Relaxed structures: amorphous Si67K28Li5 oxide

A learned potential made each cell by melting and quenching, and DFT then relaxed it at 0 K.

A cell of the glass, with its volume free (K12Li2O61Si27), relaxed in r2SCAN+rVV10:
102
Lattice="11.66 0 0 0 11.66 0 0 0 11.66" pbc="T T T"
O 4.331 5.609 0.082
Si 0.773 6.913 0.146
O 4.457 8.182 0.217
O 7.584 9.54 0.185
Si 9.485 5.906 0.296
Si 6.413 1.908 0.387
Si 5.348 6.843 0.422
Si 8.262 10.994 0.443
O 1.691 5.484 0.623
O 8.697 7.276 0.63
O 7.163 0.495 0.766
Si 4.104 9.598 0.975
Si 3.144 5.237 1.185
O 2.482 9.617 1.208
Si 10.25 3.325 1.318
O 9.509 4.822 1.524
O 0.108 3.197 1.618
O 3.434 3.69 1.642
O 5.873 2.571 1.748
O 0.947 7.543 1.69
O 9.204 10.793 1.729
O 5.908 6.606 1.93
O 9.285 2.266 2.122
O 0.101 9.969 2.197
Si 1.431 8.99 2.306
O 4.953 9.782 2.282
O 3.434 6.123 2.539
Si 4.635 3.172 2.659
K 7.328 8.556 2.787
Si 10.422 10.601 2.777
K 6 0.25 3.231
Si 4.961 6.125 3.197
O 10.765 0.393 3.395
O 5.251 4.511 3.442
Si 9.824 1.736 3.56
O 4.131 2.109 3.708
K 1.427 2.996 3.7
O 1.987 8.903 3.798
O 9.782 9.582 3.886
K 11.009 6.942 4.017
Li 4.261 8.95 3.953
O 8.419 1.205 4.292
O 10.576 2.802 4.427
O 5.079 7.105 4.411
K 2.762 11.616 4.832
O 4.94 10.319 5.116
O 7.523 9.561 5.245
Si 9.166 9.593 5.426
Li 10.024 3.903 5.621
K 2.853 6.427 5.593
Si 8.418 0.685 5.829
K 5.682 2.905 5.843
Si 6.249 10.352 5.96
O 9.466 11.12 6.006
O 6.875 0.252 6.116
O 11.09 5.327 6.169
O 9.813 8.397 6.189
O 1.642 3.825 6.503
K 0.617 9.398 6.683
O 3.482 1.785 6.824
O 8.814 1.966 6.759
Si 0.283 4.457 7.186
Si 2.938 3.284 7.405
O 4.054 4.381 7.475
O 6.08 9.802 7.475
O 1.727 11.514 7.62
O 10.98 3.196 7.655
K 9.143 6.591 7.826
O 2.22 7.442 7.831
Si 2.72 0.962 8.093
Si 9.734 2.278 8.07
O 0.759 5.234 8.548
O 8.382 10.658 8.506
O 10.233 0.908 8.741
O 2.254 2.469 8.71
Si 1.187 6.813 8.839
O 11.408 7.639 8.775
Si 6.895 10.064 8.84
K 4.557 6.572 8.931
O 8.738 3.132 9.019
O 3.733 0.334 9.219
O 10.838 10.097 9.387
Si 9.649 11.194 9.358
O 6.932 8.659 9.581
O 6.194 11.241 9.706
Si 10.763 8.551 9.967
K 2.025 9.887 9.968
O 9.214 8.122 10.059
Si 4.828 0.12 10.373
O 1.711 6.941 10.379
Si 8.671 3.543 10.585
O 8.737 5.163 10.667
K 0.993 3.391 10.829
O 9.16 11.496 10.865
Si 7.802 8.108 10.983
O 5.146 1.524 11.107
O 6.6 6.914 11.093
O 7.323 2.946 11.228
O 0.017 8.465 11.272
O 9.966 2.971 11.361
O 4.246 10.72 11.433
O 11.035 6.065 11.516

A cell of the glass, with its volume free (K10Li2O58Si26), relaxed in r2SCAN+rVV10:
96
Lattice="11.3037 0 0 0 11.3037 0 0 0 11.3037" pbc="T T T"
Si 6.431 10.108 0.072
O 0.916 1.762 0.239
O 9.51 4.242 0.535
O 6.326 4.781 0.54
O 7.316 8.79 0.458
Si 1.602 0.332 0.669
K 9.641 0.268 0.673
O 2.31 3.971 0.794
K 1.608 8.129 0.831
K 6.824 2.442 0.934
Si 5.48 6.014 0.946
O 8.738 6.721 1.141
O 0.587 10.611 1.265
Si 9.811 5.536 1.535
O 6.238 10.917 1.485
O 2.812 0.824 1.677
O 11.268 6.096 1.701
Si 7.634 7.751 1.687
O 4.075 5.721 1.799
Si 3.29 4.341 2.002
O 6.239 7.017 2.057
O 4.236 3.03 2.296
O 4.077 9.531 2.446
Si 3.594 1.614 2.812
Si 5.239 10.519 2.783
O 9.303 4.817 2.953
O 8.202 8.472 3.038
O 9.218 2.102 3.116
O 0.264 3.272 3.135
Li 3.898 7.809 3.083
Li 1.127 6.205 3.158
O 4.789 0.701 3.374
O 2.417 4.558 3.376
Si 10.004 3.474 3.518
O 8.628 10.986 3.626
K 1.325 10.247 3.726
O 2.185 7.604 3.801
O 2.515 1.985 3.994
O 6.226 9.948 3.955
Si 1.584 3.327 4.069
Si 7.803 9.678 4.068
Si 9.401 0.932 4.326
O 10.88 0.672 4.758
O 9.997 3.663 5.119
K 7.753 6.258 5.055
Si 2.088 7.638 5.412
O 8.511 1.626 5.584
O 1.32 3.586 5.625
O 8.153 9.278 5.605
O 1.314 6.206 5.808
O 1.331 8.9 6.03
K 6.076 3.086 6.15
O 3.581 7.526 6.109
Si 9.4 2.778 6.348
O 5.476 5.566 6.271
O 6.07 8.133 6.486
K 1.398 0.856 6.706
Si 1.188 4.862 6.658
Si 4.944 6.95 6.792
Si 7.065 9.315 6.875
O 8.567 3.945 7.123
O 6.496 10.83 7.113
O 9.017 6.619 7.308
O 10.472 2.162 7.381
O 11.085 4.846 7.429
K 10.36 9.018 7.384
O 2.43 4.587 7.661
Si 9.513 5.204 7.745
O 4.476 2.894 8.249
K 2.59 9.252 8.24
O 8.888 0.37 8.323
O 7.779 9.338 8.349
O 4.787 7.125 8.425
O 6.579 1.387 8.644
Si 7.387 11.131 8.572
O 4.094 0.202 8.678
Si 10.196 1.232 8.733
Si 3.307 3.91 8.822
O 0.124 0.316 9.028
Si 5.039 1.558 8.983
O 9.358 4.951 9.361
K 7.407 6.869 9.538
O 2.448 2.851 9.7
O 3.946 5.033 9.748
Si 3.967 6.69 9.781
O 9.697 2.316 9.937
O 2.575 7.382 9.923
O 7.278 10.94 10.284
Si 4.008 11.203 10.321
Si 10.025 3.865 10.352
O 0.321 4.078 10.379
O 4.761 1.357 10.633
O 4.933 9.93 10.734
O 2.496 10.975 10.752
Si 1.493 3.156 10.968
O 5.027 6.989 11.016

A cell of the glass, with its volume free (K12Li2O61Si27), relaxed in r2SCAN+rVV10:
102
Lattice="11.8416 0 0 0 11.8416 0 0 0 11.8416" pbc="T T T"
K 5.327 3.147 0.147
O 11.742 6.054 0.098
K 1.403 8.435 0.258
O 10.408 8.482 0.308
Si 4.352 10.807 0.386
Si 2.063 3.567 0.529
O 5.062 9.415 0.722
O 3.135 4.81 0.875
O 8.494 10.079 0.856
O 2.812 10.669 0.925
O 5.066 0.251 1.049
O 6.384 7.128 1.102
O 2.71 2.265 1.297
K 9.235 1.649 1.372
O 0.678 3.951 1.375
Si 0.201 5.485 1.596
Si 5.232 8.102 1.628
Si 9.615 9.14 1.597
O 3.813 7.3 1.693
Si 3.068 5.899 2.08
O 1.492 6.309 2.197
O 6.777 1.906 2.329
O 10.568 10.116 2.447
Si 5.649 0.833 2.494
O 10.784 5.79 2.536
O 9.114 7.91 2.531
Si 2.395 10.674 2.538
O 1.229 9.605 2.738
Si 2.738 1.716 2.813
O 1.902 0.322 2.858
O 5.67 8.639 3.112
O 4.292 1.452 3.231
O 6.102 11.317 3.308
O 3.75 5.247 3.389
O 3.688 10.291 3.419
Si 10.145 6.986 3.512
Si 11.652 9.631 3.623
O 1.94 2.722 3.782
K 6.985 6.445 3.848
Si 5.243 10.051 3.822
O 11.35 8.037 3.856
O 9.369 6.357 4.713
O 11.658 10.562 4.871
K 6.59 2.924 5.015
Si 3.853 5.184 5.039
Si 2.098 2.794 5.411
O 5.481 9.895 5.4
O 2.551 6.106 5.511
O 3.46 3.698 5.611
O 5.269 5.604 5.57
O 2.565 1.251 5.827
K 11.04 1.03 5.928
O 3.336 8.555 6.044
O 0.835 3.224 6.229
O 8.945 2.609 6.341
O 5.34 1.099 6.396
K 10.566 4.769 6.412
Si 2.668 7.224 6.638
Si 3.794 0.722 6.713
Si 4.466 9.587 6.663
O 3.569 10.96 6.893
K 0.943 10.207 7.104
O 1.304 7.658 7.484
K 7.718 9.902 7.536
Si 8.445 2.394 7.82
O 6.798 2.518 7.901
O 5.261 8.969 7.856
O 3.34 6.62 8.056
Si 5.612 1.418 8.15
O 3.877 1.515 8.183
K 5.953 6.119 8.171
O 6.032 11.629 8.431
O 8.918 0.925 8.468
K 2.238 3.949 8.458
O 11.315 11.502 8.706
O 9.046 3.52 8.864
Si 2.141 7.416 8.943
Si 10.225 0.533 9.415
Li 4.631 8.754 9.616
O 11.236 4.572 9.68
O 1.306 6.305 9.782
O 2.621 8.65 9.77
O 10.887 1.952 9.925
O 10.631 7.165 9.891
O 5.672 1.536 9.967
Si 5.816 11.77 10.041
K 1.785 0.756 10.147
Si 10.139 3.399 10.092
O 8.88 9.239 10.18
Si 11.67 5.966 10.333
O 5.993 7.74 10.342
O 4.446 11.042 10.618
O 1.949 3.264 10.85
O 7.029 11.088 10.84
O 9.576 11.71 10.82
Si 9.559 7.906 10.862
O 6.52 5.176 11.124
Si 8.503 10.537 11.124
Si 6.687 6.74 11.328
O 8.404 6.881 11.306
O 9.538 3.61 11.531
Li 8.275 4.853 11.501

A cell of the glass, with its volume free (K10Li2O58Si26), relaxed in r2SCAN+rVV10:
96
Lattice="11.3889 0 0 0 11.3889 0 0 0 11.3889" pbc="T T T"
O 9.245 2.561 0.334
O 10.507 0.314 0.505
O 8.573 5.104 0.528
O 3.814 11.305 0.761
O 8.147 9.762 0.863
O 10.847 9.342 1.143
O 1.323 0.985 1.397
O 1.397 5.561 1.437
O 9.163 7.302 1.355
Si 0.224 11.044 1.528
Si 9.289 8.884 1.596
Si 2.601 0.041 1.774
O 1.631 10.102 1.825
K 0.042 3.164 1.944
O 4.021 5.63 2.257
Si 2.398 5.413 2.707
K 6.04 10.873 2.734
O 10.939 11.219 3.011
K 7.386 5.406 3.063
O 4.936 8.196 3.142
O 3.252 0.445 3.197
O 9.151 9.12 3.16
O 6.821 2.633 3.292
Si 4.178 6.863 3.441
O 1.995 4.126 3.51
O 2.496 6.821 3.621
K 0.688 8.636 3.911
K 4.34 3.053 3.973
O 8.976 1.182 4.053
Si 10.28 0.303 4.397
Si 7.82 2.268 4.43
O 4.823 5.981 4.688
Si 8.709 9.277 4.726
Si 3.25 0.066 4.8
Li 5.358 9.184 4.846
O 8.688 3.623 4.926
O 7.225 9.659 4.977
O 1.88 10.574 5.229
O 4.669 10.947 5.174
O 11.373 1.126 5.263
O 9.849 10.37 5.264
O 9.203 7.847 5.385
O 2.614 1.409 5.604
O 7.074 1.722 5.836
K 1.022 3.753 5.878
O 6.95 6.481 5.956
Si 1.287 0.506 6.104
Si 5.307 6.672 6.12
O 4.797 8.14 6.304
Si 8.806 4.064 6.487
Si 8.406 6.94 6.47
O 9.33 5.585 6.6
O 4.91 3.103 6.748
Si 6.44 2.601 7.027
O 9.824 3.019 7.207
O 7.347 3.943 7.179
O 4.724 5.676 7.287
K 5.896 10.384 7.395
O 0.996 0.347 7.619
Si 4.298 4.226 7.791
O 8.32 7.754 7.842
O 2.702 4.14 7.97
K 10.27 10.305 8.227
O 6.46 1.865 8.486
O 0.318 3.807 8.707
K 3.407 8.485 8.667
Si 10.292 3.078 8.771
O 5.879 7.723 9.168
Si 7.435 7.864 9.23
Li 1.997 0.489 9.279
O 4.954 3.888 9.25
Si 1.834 3.725 9.35
O 3.853 10.97 9.429
O 10.297 1.616 9.5
O 9.179 3.978 9.539
O 7.869 9.426 9.618
Si 5.852 2.643 9.815
O 2.183 2.356 9.988
O 0.627 9.989 10.194
O 1.919 5.111 10.285
O 8.064 6.768 10.266
O 10.173 7.949 10.522
O 8.263 0.399 10.55
Si 4.595 0.049 10.724
O 5.09 1.613 10.739
O 6.929 3.409 10.744
Si 9.623 1.187 10.928
Si 7.539 10.375 10.869
Si 8.471 3.81 10.998
Si 0.123 8.742 10.972
K 5.389 5.958 11.057
O 5.976 10.597 11.095
O 10.814 5.646 11.154
O 1.274 7.575 11.179
Si 1.003 5.972 11.31
Si 9.384 6.554 11.255

A cell of the glass, with its volume free (K12Li2O61Si27), relaxed in r2SCAN+rVV10:
102
Lattice="11.7847 0 0 0 11.7847 0 0 0 11.7847" pbc="T T T"
Si 4.008 3.351 0.207
O 10.091 10.062 0.168
O 5.996 11.306 0.191
O 3.261 11.411 0.17
O 1.084 4.226 0.26
Si 10.07 11.699 0.296
O 9.787 7.602 0.359
O 0.568 8.653 0.447
Si 6.852 3.113 0.478
Si 10.197 6.057 0.642
O 3.119 7.94 0.662
O 8.487 0.089 0.772
O 5.338 2.684 0.853
K 7.129 8.554 0.853
O 11.159 0.51 1.227
O 8.911 5.283 1.214
O 5.221 6.396 1.355
O 3.028 3.216 1.472
Si 1.865 4.324 1.675
O 11.314 6.042 1.789
O 7.681 3.135 1.894
Si 3.722 6.985 1.86
O 2.654 5.709 1.977
Si 8.757 4.238 2.446
K 1.794 9.841 2.75
O 10.128 3.507 2.837
O 1.012 3.79 2.912
Si 11.244 6.744 3.303
O 3.936 7.678 3.251
O 0.631 7.745 3.396
O 9.666 7.212 3.563
O 8.123 5.015 3.736
Si 11.43 3.823 3.817
K 6.62 1.64 3.928
K 11.172 0.425 4.149
O 11.332 5.389 4.262
K 5.403 5.513 4.281
Si 8.503 6.479 4.478
K 2.117 6.09 4.574
O 7.24 7.393 4.663
O 11.487 2.823 5.015
O 0.198 9.966 5.066
K 9.185 9.65 5.163
O 8.62 0.616 5.32
K 5.186 8.938 5.332
O 4.902 3.209 5.806
O 9.165 6.027 5.935
O 11.442 7.473 5.928
Li 1.125 2.39 6.141
Si 0.566 8.871 6.107
O 2.137 8.31 6.225
O 1.57 0.602 6.381
Li 3.522 4.295 6.541
O 3.907 6.246 6.528
Si 7.817 0.312 6.672
K 9.534 3.016 6.666
O 4.223 0.708 6.804
O 6.709 1.57 6.835
Si 10.424 6.587 6.799
O 7.2 10.638 6.816
Si 5.16 2.053 6.875
O 1.724 4.049 6.911
Si 2.91 7.269 7.249
Si 2.713 0.302 7.395
O 11.171 5.321 7.484
O 0.112 9.28 7.666
Si 0.969 5.02 7.9
O 9.804 7.636 7.911
O 8.885 0.71 7.975
O 1.716 6.476 8.033
O 2.882 10.589 8.085
O 3.821 8.179 8.284
O 4.791 2.734 8.384
K 5.589 5.385 8.48
Si 10.638 8.89 8.57
O 2.589 1.252 8.761
K 6.818 9.01 8.818
O 9.583 10.1 8.759
Si 3.343 9.482 9.162
Si 9.141 11.577 9.269
Si 3.932 1.823 9.439
O 0.853 4.443 9.433
O 4.914 0.685 10.012
O 11.089 8.442 10.042
O 4.605 9.946 10.091
O 7.716 11.351 10.058
O 2.169 8.989 10.165
O 10.132 0.379 10.443
O 6.024 6.891 10.611
O 3.37 2.629 10.714
Si 0.621 5.189 10.834
O 1.464 6.555 10.925
O 10.806 5.437 11.063
Si 4.557 11.275 11.108
K 1.211 1.161 11.326
O 7.327 1.945 11.251
O 4.279 4.839 11.373
Si 1.863 8.035 11.429
Si 7.319 0.311 11.451
O 6.785 4.597 11.642
Si 5.611 5.787 11.644
Si 10.854 8.723 11.605

A cell of the glass, with its volume free (K10Li2O58Si26), relaxed in r2SCAN+rVV10:
96
Lattice="11.4118 0 0 0 11.4118 0 0 0 11.4118" pbc="T T T"
K 8.923 8.74 0.045
O 6.105 2.964 0.145
Si 5.55 7.974 0.093
O 11.32 2.548 0.278
O 9 6.224 0.302
O 3.953 7.742 0.257
O 6.014 9.504 0.275
K 0.885 8.672 0.367
O 1.934 6.053 0.744
O 4.578 5.312 1.032
O 4.653 0.1 1.109
Si 9.905 2.592 1.076
Si 3.035 0.672 1.223
Si 3.367 6.472 1.167
O 2.081 10.817 1.193
O 6.287 7.211 1.341
Si 8.78 5.4 1.608
O 9.74 4.065 1.734
O 7.252 4.76 1.657
Si 5.97 5.673 1.837
O 9.934 1.49 2.259
K 1.434 3.811 2.281
O 10.397 8.553 2.283
O 2.916 1.597 2.514
K 5.247 2.661 2.741
O 3.54 7.004 2.76
K 6.523 10.455 2.817
O 7.355 1.468 2.869
O 8.891 6.327 2.953
K 0.616 0.281 3.343
O 5.541 5.476 3.4
Si 9.602 7.737 3.367
K 3.211 9.687 3.437
Si 8.787 1.394 3.478
Si 4.31 6.318 4.037
O 8.428 8.713 4.078
O 9.071 11.308 4.146
O 0.52 2.74 4.475
O 9.223 2.52 4.58
O 10.596 7.269 4.622
O 5.005 10.71 4.828
O 3.284 5.385 4.86
O 4.996 7.379 5.044
Si 8.645 10.021 5.03
Si 10.614 3.094 5.238
Li 0.278 8.776 5.197
O 10.361 4.71 5.499
O 1.634 9.994 5.463
K 2.788 2.276 5.732
Si 10.899 6.191 5.805
O 9.972 9.664 5.922
O 1.089 6.37 5.97
O 7.364 10.309 5.975
Si 5.711 10.418 6.19
Si 2.539 5.68 6.333
Si 4.887 7.513 6.679
O 10.553 2.499 6.795
O 0.986 0.63 7.046
O 3.393 6.957 7.013
O 5.269 9.03 6.991
Si 1.553 10.482 6.964
O 10.17 6.72 7.148
O 2.453 4.41 7.217
O 5.311 0.107 7.372
O 5.943 6.598 7.543
Si 10.21 9.949 7.512
Si 11.041 1.261 7.691
O 9.891 0.096 7.762
O 0.375 9.626 7.767
O 2.909 10.418 7.863
K 8.772 4.009 8.005
O 9.279 8.96 8.369
Si 4.083 11.39 8.425
O 3.383 1.433 8.641
Si 9.71 7.369 8.569
O 8.258 6.633 8.829
Si 6.669 6.495 8.988
O 11.205 1.683 9.227
O 6.902 2.496 9.4
K 1.719 5.891 9.382
O 6.396 5.036 9.631
O 10.712 4.284 9.728
O 10.77 7.299 9.725
O 4.261 3.556 9.76
Si 3.084 2.428 9.898
O 1.721 3.271 9.872
O 4.641 10.852 9.86
O 6.073 7.565 10.039
Si 0.129 3.009 10.111
Si 5.823 3.605 10.051
Li 10.38 5.781 10.69
Si 7.25 1.934 10.942
O 6.861 0.381 11.079
Si 5.457 10.973 11.241
O 3.089 1.606 11.257
O 8.744 2.232 11.397
